Relaxed structures from a DFT study of these cases:
- a 2-atom Au cluster on Si(111), with one CH3 on each top Si atom
- a single Au adatom on Si(111), with one CH3 on each top Si atom
- a 3-atom Au cluster on Si(111), with one CH3 on each top Si atom
- a 4-atom Au cluster on Si(111), with one CH3 on each top Si atom
- a 5-atom Au cluster on Si(111), with one CH3 on each top Si atom
- a 6-atom Au cluster on Si(111), with one CH3 on each top Si atom

They can include metastable forms and reference structures, such as a clean host or a free molecule. Learned potentials proposed many of the starting structures, and made any amorphous part.

A slab (Au6C9H36Si54), relaxed in r2SCAN+rVV10 with the first 27 atoms held:
105
Lattice="11.531 0 0 -5.7655 9.9861 0 0 0 29.4" pbc="T T F"
H 1.919 1.111 2
H 5.762 1.111 2
H 9.606 1.111 2
H -0.003 4.44 2
H 3.841 4.44 2
H 7.684 4.44 2
H -1.925 7.769 2
H 1.919 7.769 2
H 5.762 7.769 2
Si 1.919 1.111 3.496
Si 5.762 1.111 3.496
Si 9.606 1.111 3.496
Si -0.003 4.44 3.496
Si 3.841 4.44 3.496
Si 7.684 4.44 3.496
Si -1.925 7.769 3.496
Si 1.919 7.769 3.496
Si 5.762 7.769 3.496
Si 3.841 0.002 4.28
Si 7.684 0.002 4.28
Si 11.528 0.002 4.28
Si 1.919 3.33 4.28
Si 5.762 3.33 4.28
Si 9.606 3.33 4.28
Si -0.003 6.659 4.28
Si 3.841 6.659 4.28
Si 7.684 6.659 4.28
Si 3.84 0.002 6.628
Si 7.685 0.004 6.627
Si 11.525 0.003 6.627
Si 1.918 3.33 6.63
Si 5.762 3.33 6.63
Si 9.606 3.328 6.627
Si -0.003 6.659 6.628
Si 3.84 6.66 6.63
Si 7.683 6.659 6.628
Si -0.004 2.22 7.415
Si 3.84 2.221 7.413
Si 7.685 2.221 7.415
Si -1.926 5.546 7.406
Si 5.762 5.549 7.413
Si 1.919 5.55 7.413
Si -3.851 8.88 7.406
Si -0.001 8.88 7.406
Si 3.839 8.88 7.414
Si -0.003 2.22 9.767
Si 3.837 2.223 9.764
Si 7.685 2.223 9.767
Si -1.925 5.545 9.753
Si 5.76 5.548 9.764
Si 1.92 5.551 9.763
Si -3.853 8.88 9.753
Si -0.001 8.882 9.753
Si 3.837 8.88 9.766
Si 5.76 1.114 10.547
Si -0.002 4.441 10.547
Si -1.927 7.769 10.515
Si 5.759 7.768 10.547
Si 1.919 1.109 10.554
Si 9.605 1.112 10.56
Si 3.839 4.441 10.557
Si 7.684 4.443 10.553
Si 1.915 7.77 10.553
C -1.928 7.768 12.41
C 1.923 1.105 12.461
C 5.765 1.109 12.453
C 9.605 1.113 12.471
C -0.004 4.439 12.454
C 3.838 4.441 12.463
C 7.683 4.447 12.46
C 1.91 7.768 12.461
C 5.754 7.772 12.453
H 6.395 0.298 12.832
H 0.616 3.632 12.849
H -1.02 4.305 12.836
H -1.309 6.961 12.81
H -2.937 7.635 12.808
H 4.743 7.649 12.846
H -1.539 8.708 12.81
H 6.154 8.716 12.836
H 2.539 0.291 12.853
H 10.215 0.294 12.86
H 0.912 0.971 12.854
H 4.761 0.954 12.856
H 8.592 0.995 12.861
H 2.317 2.043 12.859
H 6.148 2.05 12.852
H 10.01 2.05 12.86
H 4.439 3.617 12.854
H 8.323 3.653 12.852
H 2.825 4.332 12.853
H 6.677 4.293 12.855
H 0.372 5.383 12.856
H 4.251 5.372 12.855
H 8.056 5.396 12.854
H 2.517 6.953 12.858
H 6.375 6.97 12.859
H 0.896 7.652 12.853
H 2.309 8.706 12.852
Au 0.544 9.433 15.448
Au -1.724 4.781 15.455
Au -4.619 9.071 15.453
Au -3.252 6.87 15.565
Au -0.499 7.064 15.565
Au -2.046 9.35 15.565

A slab (Au6C9H36Si54), relaxed in r2SCAN+rVV10 with the first 27 atoms held:
105
Lattice="11.531 0 0 -5.7655 9.9861 0 0 0 29.4" pbc="T T F"
H 1.919 1.111 2
H 5.762 1.111 2
H 9.606 1.111 2
H -0.003 4.44 2
H 3.841 4.44 2
H 7.684 4.44 2
H -1.925 7.769 2
H 1.919 7.769 2
H 5.762 7.769 2
Si 1.919 1.111 3.496
Si 5.762 1.111 3.496
Si 9.606 1.111 3.496
Si -0.003 4.44 3.496
Si 3.841 4.44 3.496
Si 7.684 4.44 3.496
Si -1.925 7.769 3.496
Si 1.919 7.769 3.496
Si 5.762 7.769 3.496
Si 3.841 0.002 4.28
Si 7.684 0.002 4.28
Si 11.528 0.002 4.28
Si 1.919 3.33 4.28
Si 5.762 3.33 4.28
Si 9.606 3.33 4.28
Si -0.003 6.659 4.28
Si 3.841 6.659 4.28
Si 7.684 6.659 4.28
Si 7.684 0.001 6.627
Si 11.529 0.001 6.627
Si -1.924 3.331 6.627
Si 1.921 3.328 6.625
Si 5.762 3.33 6.627
Si -3.845 6.658 6.628
Si -0.003 6.658 6.627
Si 3.842 6.659 6.627
Si -1.927 9.985 6.624
Si 0 2.221 7.408
Si 3.842 2.216 7.408
Si 7.685 2.221 7.408
Si -1.923 5.548 7.414
Si 1.92 5.547 7.406
Si 5.764 5.549 7.409
Si -3.847 8.876 7.412
Si -0.005 8.879 7.405
Si 3.841 8.879 7.411
Si 0.009 2.226 9.756
Si 3.844 2.207 9.756
Si 7.68 2.226 9.756
Si -1.922 5.549 9.765
Si 1.919 5.546 9.752
Si 5.768 5.549 9.758
Si -3.846 8.875 9.761
Si -0.009 8.878 9.751
Si 3.841 8.876 9.76
Si 9.611 1.119 10.521
Si 3.844 4.429 10.522
Si 1.912 7.767 10.53
Si 1.921 1.105 10.555
Si 5.769 1.105 10.554
Si 0.002 4.441 10.557
Si 7.688 4.441 10.556
Si -1.924 7.767 10.555
Si 5.763 7.767 10.552
C 9.619 1.145 12.441
C 3.849 4.413 12.439
C 1.882 7.766 12.428
C 1.924 1.104 12.461
C 5.776 1.111 12.46
C 0.014 4.436 12.464
C 7.683 4.444 12.461
C -1.925 7.767 12.459
C 5.761 7.764 12.455
H 2.536 0.289 12.85
H 10.236 0.313 12.802
H 8.594 1.03 12.809
H 6.179 2.048 12.848
H 10.033 2.084 12.814
H 4.455 3.588 12.818
H 2.824 4.305 12.808
H 4.262 5.355 12.813
H 2.497 6.957 12.832
H 0.871 7.636 12.818
H 4.743 7.649 12.848
H -2.939 7.668 12.849
H 2.272 8.704 12.831
H 6.385 0.297 12.858
H 0.915 0.98 12.859
H 4.766 0.992 12.857
H 2.324 2.04 12.855
H 0.599 3.599 12.851
H 8.285 3.625 12.859
H -0.998 4.349 12.862
H 6.671 4.336 12.855
H 0.449 5.356 12.86
H 8.092 5.378 12.851
H -1.332 6.939 12.852
H 6.359 6.944 12.857
H -1.504 8.694 12.853
H 6.16 8.696 12.86
Au 9.399 0.242 15.099
Au 3.437 5.031 15.243
Au 3.66 7.62 15.16
Au 3.166 9.103 17.383
Au 3.037 6.302 17.464
Au 2.631 7.783 19.547

A slab (Au6C9H36Si54), relaxed in r2SCAN+rVV10 with the first 27 atoms held:
105
Lattice="11.531 0 0 -5.7655 9.9861 0 0 0 29.4" pbc="T T F"
H 1.919 1.111 2
H 5.762 1.111 2
H 9.606 1.111 2
H -0.003 4.44 2
H 3.841 4.44 2
H 7.684 4.44 2
H -1.925 7.769 2
H 1.919 7.769 2
H 5.762 7.769 2
Si 1.919 1.111 3.496
Si 5.762 1.111 3.496
Si 9.606 1.111 3.496
Si -0.003 4.44 3.496
Si 3.841 4.44 3.496
Si 7.684 4.44 3.496
Si -1.925 7.769 3.496
Si 1.919 7.769 3.496
Si 5.762 7.769 3.496
Si 3.841 0.002 4.28
Si 7.684 0.002 4.28
Si 11.528 0.002 4.28
Si 1.919 3.33 4.28
Si 5.762 3.33 4.28
Si 9.606 3.33 4.28
Si -0.003 6.659 4.28
Si 3.841 6.659 4.28
Si 7.684 6.659 4.28
Si -0.001 0.001 6.626
Si 3.839 0.003 6.629
Si 7.684 0.001 6.628
Si 1.919 3.33 6.629
Si 5.76 3.33 6.629
Si 9.606 3.329 6.629
Si -0.005 6.659 6.629
Si 3.839 6.661 6.627
Si 7.683 6.659 6.629
Si -0.004 2.218 7.41
Si 3.84 2.221 7.417
Si 7.682 2.22 7.41
Si -1.927 5.549 7.412
Si 1.919 5.55 7.409
Si 5.759 5.551 7.41
Si -3.847 8.878 7.414
Si -0.005 8.879 7.411
Si 3.842 8.881 7.411
Si -0.002 2.216 9.758
Si 3.838 2.222 9.768
Si 7.681 2.212 9.76
Si -1.925 5.55 9.763
Si 1.919 5.548 9.758
Si 5.751 5.554 9.76
Si -3.847 8.88 9.764
Si -0.007 8.881 9.761
Si 3.849 8.886 9.761
Si -0.001 4.434 10.539
Si 7.674 4.437 10.524
Si 1.924 7.774 10.527
Si 1.918 1.111 10.559
Si 5.758 1.111 10.56
Si 9.606 1.117 10.558
Si 3.836 4.441 10.561
Si -1.927 7.769 10.553
Si 5.765 7.771 10.559
C 0.009 4.417 12.439
C 7.647 4.437 12.442
C 1.932 7.783 12.444
C 1.918 1.111 12.462
C 5.758 1.105 12.465
C 9.596 1.123 12.463
C 3.831 4.45 12.467
C -1.925 7.768 12.456
C 5.76 7.775 12.464
H 0.622 3.605 12.834
H 8.275 3.622 12.816
H -1 4.292 12.839
H 6.629 4.307 12.815
H 0.405 5.354 12.84
H 8.04 5.395 12.801
H -1.315 6.944 12.847
H 2.532 6.948 12.818
H 0.906 7.676 12.81
H 2.347 8.719 12.824
H 2.524 0.292 12.853
H 6.374 0.294 12.859
H 10.226 0.326 12.862
H 0.907 0.997 12.857
H 4.748 0.974 12.855
H 8.586 0.977 12.851
H 2.325 2.045 12.855
H 6.15 2.043 12.861
H 9.971 2.07 12.859
H 4.416 3.62 12.865
H 2.817 4.36 12.86
H 4.257 5.376 12.857
H 6.384 6.975 12.866
H -2.932 7.644 12.86
H 4.75 7.636 12.855
H -1.517 8.696 12.86
H 6.142 8.72 12.853
Au 8.467 4.686 15.149
Au -0.839 6.04 15.172
Au 1.461 7.251 15.259
Au -1.925 5.021 17.45
Au 0.512 6.395 17.514
Au -0.596 5.416 19.638

A slab (Au6C9H36Si54), relaxed in PBEsol with the first 27 atoms held:
105
Lattice="11.531 0 0 -5.7655 9.9861 0 0 0 29.4" pbc="T T F"
H 1.919 1.111 2
H 5.762 1.111 2
H 9.606 1.111 2
H -0.003 4.44 2
H 3.841 4.44 2
H 7.684 4.44 2
H -1.925 7.769 2
H 1.919 7.769 2
H 5.762 7.769 2
Si 1.919 1.111 3.496
Si 5.762 1.111 3.496
Si 9.606 1.111 3.496
Si -0.003 4.44 3.496
Si 3.841 4.44 3.496
Si 7.684 4.44 3.496
Si -1.925 7.769 3.496
Si 1.919 7.769 3.496
Si 5.762 7.769 3.496
Si 3.841 0.002 4.28
Si 7.684 0.002 4.28
Si 11.528 0.002 4.28
Si 1.919 3.33 4.28
Si 5.762 3.33 4.28
Si 9.606 3.33 4.28
Si -0.003 6.659 4.28
Si 3.841 6.659 4.28
Si 7.684 6.659 4.28
Si 3.841 0.002 6.625
Si 7.686 0.003 6.624
Si 11.526 0.003 6.624
Si 1.919 3.33 6.626
Si 5.763 3.33 6.626
Si 9.606 3.328 6.624
Si -0.003 6.659 6.625
Si 3.84 6.659 6.626
Si 7.684 6.659 6.625
Si -0.004 2.221 7.408
Si 3.841 2.22 7.408
Si 7.684 2.22 7.408
Si -1.925 5.546 7.401
Si 1.918 5.549 7.407
Si 5.763 5.55 7.408
Si -3.849 8.88 7.401
Si 0 8.88 7.401
Si 3.841 8.879 7.408
Si -1.925 5.545 9.745
Si -3.85 8.881 9.745
Si 0.001 8.88 9.745
Si -0.003 2.221 9.757
Si 3.841 2.222 9.756
Si 7.684 2.22 9.757
Si 1.92 5.548 9.755
Si 5.762 5.55 9.756
Si 3.841 8.879 9.757
Si 1.92 1.111 10.541
Si 5.763 1.109 10.543
Si 9.606 1.111 10.547
Si -0.004 4.441 10.543
Si 3.841 4.44 10.546
Si 7.685 4.441 10.541
Si -1.924 7.769 10.51
Si 1.919 7.768 10.541
Si 5.764 7.769 10.543
C 1.918 1.112 12.448
C 7.683 4.439 12.448
C -1.925 7.767 12.405
C 1.92 7.767 12.447
C 5.763 1.11 12.451
C 9.606 1.111 12.457
C -0.003 4.439 12.45
C 3.84 4.439 12.45
C 5.761 7.769 12.45
H 2.564 0.312 12.847
H 6.412 0.306 12.845
H 10.234 0.294 12.846
H 0.899 0.945 12.835
H 8.584 0.975 12.846
H 2.282 2.073 12.845
H 6.129 2.071 12.845
H 9.999 2.063 12.847
H 0.645 3.641 12.843
H 4.473 3.629 12.843
H 8.341 3.644 12.837
H -1.023 4.28 12.845
H 2.822 4.296 12.843
H 6.669 4.269 12.843
H 4.226 5.393 12.844
H 8.047 5.401 12.848
H -1.272 6.975 12.808
H 2.567 6.969 12.844
H -2.939 7.597 12.807
H 0.903 7.609 12.846
H 4.745 7.606 12.843
H -1.567 8.73 12.809
H 2.286 8.732 12.837
H 6.133 8.732 12.846
H 4.751 0.938 12.851
H 0.356 5.401 12.852
H 6.414 6.977 12.852
Au -1.924 4.786 15.434
Au 0.666 9.246 15.433
Au -4.492 9.259 15.423
Au -3.289 6.976 15.56
Au -0.549 6.969 15.56
Au -1.913 9.346 15.559

A slab (Au6C9H36Si54), relaxed in rev-vdW-DF2 with the first 27 atoms held:
105
Lattice="11.531 0 0 -5.7655 9.9861 0 0 0 29.4" pbc="T T F"
H 1.919 1.111 2
H 5.762 1.111 2
H 9.606 1.111 2
H -0.003 4.44 2
H 3.841 4.44 2
H 7.684 4.44 2
H -1.925 7.769 2
H 1.919 7.769 2
H 5.762 7.769 2
Si 1.919 1.111 3.496
Si 5.762 1.111 3.496
Si 9.606 1.111 3.496
Si -0.003 4.44 3.496
Si 3.841 4.44 3.496
Si 7.684 4.44 3.496
Si -1.925 7.769 3.496
Si 1.919 7.769 3.496
Si 5.762 7.769 3.496
Si 3.841 0.002 4.28
Si 7.684 0.002 4.28
Si 11.528 0.002 4.28
Si 1.919 3.33 4.28
Si 5.762 3.33 4.28
Si 9.606 3.33 4.28
Si -0.003 6.659 4.28
Si 3.841 6.659 4.28
Si 7.684 6.659 4.28
Si 3.841 0.002 6.636
Si 7.686 0.002 6.635
Si 11.527 0.003 6.635
Si 1.918 3.33 6.637
Si 5.763 3.33 6.637
Si 9.606 3.329 6.635
Si -0.003 6.659 6.636
Si 3.84 6.66 6.637
Si 7.684 6.659 6.636
Si -0.004 2.22 7.43
Si 3.841 2.221 7.43
Si 7.685 2.22 7.431
Si -1.925 5.546 7.424
Si 1.919 5.549 7.429
Si 5.762 5.55 7.429
Si -3.849 8.88 7.424
Si -0.001 8.88 7.424
Si 3.841 8.879 7.43
Si -0.004 2.221 9.789
Si 3.841 2.223 9.787
Si 7.685 2.22 9.789
Si -1.925 5.546 9.778
Si 1.921 5.548 9.787
Si 5.761 5.549 9.787
Si -3.85 8.881 9.778
Si 0.001 8.88 9.778
Si 3.841 8.879 9.789
Si 1.92 1.112 10.579
Si 5.762 1.11 10.58
Si 9.606 1.111 10.589
Si -0.003 4.441 10.58
Si 3.841 4.44 10.587
Si 7.684 4.441 10.579
Si -1.924 7.769 10.55
Si 1.919 7.768 10.578
Si 5.764 7.768 10.58
C 1.92 1.11 12.495
C 5.759 1.109 12.497
C 9.605 1.111 12.509
C -0.002 4.443 12.497
C 3.84 4.439 12.504
C 7.684 4.442 12.495
C -1.925 7.767 12.457
C 1.917 7.766 12.495
C 5.763 7.766 12.497
H 2.554 0.302 12.889
H 6.395 0.3 12.89
H 10.217 0.285 12.9
H 0.902 0.958 12.885
H 4.745 0.954 12.895
H 8.584 0.994 12.9
H 2.298 2.062 12.895
H 6.137 2.063 12.894
H 10.014 2.054 12.901
H 0.634 3.637 12.893
H 4.46 3.622 12.897
H 8.328 3.64 12.886
H -1.021 4.298 12.889
H 2.822 4.311 12.897
H 6.671 4.288 12.894
H 0.372 5.398 12.895
H 4.238 5.385 12.898
H 8.062 5.397 12.891
H -1.28 6.97 12.855
H 2.55 6.96 12.894
H 6.402 6.965 12.895
H -2.939 7.607 12.854
H 0.899 7.624 12.888
H 4.747 7.618 12.892
H -1.558 8.725 12.856
H 2.296 8.722 12.886
H 6.147 8.721 12.89
Au -1.927 4.743 15.635
Au -4.522 9.284 15.625
Au 0.708 9.261 15.634
Au -3.307 6.966 15.711
Au -0.527 6.954 15.712
Au -1.906 9.367 15.71

A slab (Au6C9H36Si54), relaxed in PBEsol with the first 27 atoms held:
105
Lattice="11.531 0 0 -5.7655 9.9861 0 0 0 29.4" pbc="T T F"
H 1.919 1.111 2
H 5.762 1.111 2
H 9.606 1.111 2
H -0.003 4.44 2
H 3.841 4.44 2
H 7.684 4.44 2
H -1.925 7.769 2
H 1.919 7.769 2
H 5.762 7.769 2
Si 1.919 1.111 3.496
Si 5.762 1.111 3.496
Si 9.606 1.111 3.496
Si -0.003 4.44 3.496
Si 3.841 4.44 3.496
Si 7.684 4.44 3.496
Si -1.925 7.769 3.496
Si 1.919 7.769 3.496
Si 5.762 7.769 3.496
Si 3.841 0.002 4.28
Si 7.684 0.002 4.28
Si 11.528 0.002 4.28
Si 1.919 3.33 4.28
Si 5.762 3.33 4.28
Si 9.606 3.33 4.28
Si -0.003 6.659 4.28
Si 3.841 6.659 4.28
Si 7.684 6.659 4.28
Si 0 0 6.622
Si 3.842 0.002 6.626
Si 7.684 0.001 6.625
Si 1.92 3.33 6.625
Si 5.761 3.33 6.625
Si 9.606 3.329 6.625
Si -0.005 6.658 6.627
Si 3.841 6.66 6.624
Si 7.685 6.659 6.625
Si -0.002 2.218 7.401
Si 3.841 2.22 7.408
Si 7.683 2.221 7.405
Si -1.927 5.547 7.411
Si 5.763 5.55 7.405
Si 1.92 5.551 7.405
Si -3.845 8.877 7.405
Si -0.002 8.877 7.408
Si 3.843 8.879 7.403
Si 0.001 2.214 9.744
Si 3.853 8.884 9.75
Si 3.84 2.219 9.755
Si 7.683 2.21 9.752
Si -1.922 5.547 9.761
Si 1.922 5.548 9.752
Si 5.754 5.553 9.753
Si -3.843 8.878 9.751
Si -0.003 8.878 9.756
Si 1.92 1.109 10.545
Si 5.759 1.109 10.548
Si 9.61 1.115 10.545
Si 0.002 4.431 10.53
Si 3.839 4.437 10.548
Si 7.676 4.434 10.523
Si -1.924 7.767 10.545
Si 1.93 7.773 10.524
Si 5.769 7.77 10.546
C 1.919 1.112 12.448
C 9.599 1.119 12.448
C 0.015 4.396 12.428
C 7.63 4.429 12.45
C -1.944 7.792 12.446
C 1.951 7.795 12.449
C 5.762 7.782 12.449
C 5.754 1.108 12.452
C 3.835 4.445 12.452
H 2.555 0.305 12.844
H 10.255 0.331 12.85
H 4.737 0.946 12.841
H 8.584 0.944 12.836
H 0.902 0.965 12.843
H 2.298 2.067 12.842
H 6.117 2.068 12.85
H 9.951 2.082 12.849
H 0.666 3.597 12.816
H 8.287 3.617 12.819
H -0.998 4.228 12.834
H 2.815 4.322 12.849
H 6.601 4.271 12.805
H 0.375 5.354 12.849
H 4.237 5.393 12.844
H 7.999 5.414 12.802
H 2.589 6.971 12.817
H -2.962 7.644 12.839
H 4.749 7.609 12.843
H 0.915 7.653 12.816
H -1.568 8.749 12.839
H 2.341 8.76 12.81
H 6.114 8.751 12.836
H 6.399 0.311 12.854
H 4.452 3.625 12.852
H -1.309 6.988 12.879
H 6.419 7 12.859
Au 8.502 4.721 14.987
Au -0.809 6.075 15.047
Au 1.473 7.298 15.141
Au -1.922 5.089 17.294
Au 0.492 6.464 17.384
Au -0.645 5.517 19.499

A slab (Au6C9H36Si54), relaxed in rev-vdW-DF2 with the first 27 atoms held:
105
Lattice="11.531 0 0 -5.7655 9.9861 0 0 0 29.4" pbc="T T F"
H 1.919 1.111 2
H 5.762 1.111 2
H 9.606 1.111 2
H -0.003 4.44 2
H 3.841 4.44 2
H 7.684 4.44 2
H -1.925 7.769 2
H 1.919 7.769 2
H 5.762 7.769 2
Si 1.919 1.111 3.496
Si 5.762 1.111 3.496
Si 9.606 1.111 3.496
Si -0.003 4.44 3.496
Si 3.841 4.44 3.496
Si 7.684 4.44 3.496
Si -1.925 7.769 3.496
Si 1.919 7.769 3.496
Si 5.762 7.769 3.496
Si 3.841 0.002 4.28
Si 7.684 0.002 4.28
Si 11.528 0.002 4.28
Si 1.919 3.33 4.28
Si 5.762 3.33 4.28
Si 9.606 3.33 4.28
Si -0.003 6.659 4.28
Si 3.841 6.659 4.28
Si 7.684 6.659 4.28
Si -0.001 0.001 6.633
Si 3.84 0.003 6.637
Si 7.684 0.001 6.636
Si 1.919 3.329 6.636
Si 5.761 3.33 6.637
Si 9.606 3.329 6.637
Si -0.004 6.658 6.637
Si 3.84 6.661 6.635
Si 7.684 6.659 6.637
Si -0.003 2.218 7.426
Si 3.841 2.221 7.433
Si 7.683 2.22 7.427
Si -1.926 5.548 7.429
Si 1.92 5.55 7.425
Si 5.761 5.551 7.426
Si -3.846 8.878 7.43
Si -0.003 8.878 7.427
Si 3.843 8.88 7.426
Si 0 2.215 9.78
Si 3.84 2.22 9.791
Si 7.682 2.212 9.784
Si -1.923 5.548 9.787
Si 1.921 5.547 9.781
Si 5.753 5.553 9.784
Si -3.845 8.879 9.788
Si -0.005 8.88 9.785
Si 3.85 8.884 9.783
Si 1.919 1.11 10.588
Si 5.76 1.109 10.589
Si 9.608 1.115 10.586
Si 0.001 4.433 10.567
Si 3.838 4.439 10.589
Si 7.676 4.436 10.555
Si -1.924 7.767 10.582
Si 1.926 7.772 10.557
Si 5.766 7.77 10.587
C 1.919 1.111 12.502
C 5.761 1.104 12.504
C 9.598 1.122 12.501
C 0.009 4.413 12.476
C 3.833 4.449 12.505
C 7.645 4.435 12.485
C -1.93 7.774 12.495
C 1.936 7.785 12.484
C 5.761 7.774 12.502
H 2.547 0.3 12.897
H 6.398 0.301 12.901
H 10.248 0.331 12.904
H 0.903 0.974 12.898
H 4.745 0.951 12.897
H 8.584 0.956 12.892
H 2.307 2.061 12.897
H 6.134 2.058 12.903
H 9.957 2.083 12.898
H 0.647 3.611 12.872
H 4.442 3.626 12.907
H 8.293 3.628 12.864
H -1.005 4.26 12.875
H 2.813 4.335 12.9
H 6.621 4.28 12.852
H 0.382 5.367 12.882
H 4.241 5.392 12.898
H 8.016 5.407 12.851
H -1.299 6.962 12.899
H 2.562 6.96 12.861
H 6.408 6.983 12.906
H -2.944 7.63 12.893
H 4.747 7.612 12.896
H 0.908 7.654 12.858
H -1.542 8.721 12.895
H 2.334 8.739 12.859
H 6.125 8.735 12.894
Au 8.45 4.698 15.262
Au -0.832 6.064 15.299
Au 1.487 7.294 15.387
Au -1.936 5.033 17.591
Au 0.526 6.427 17.663
Au -0.599 5.435 19.804
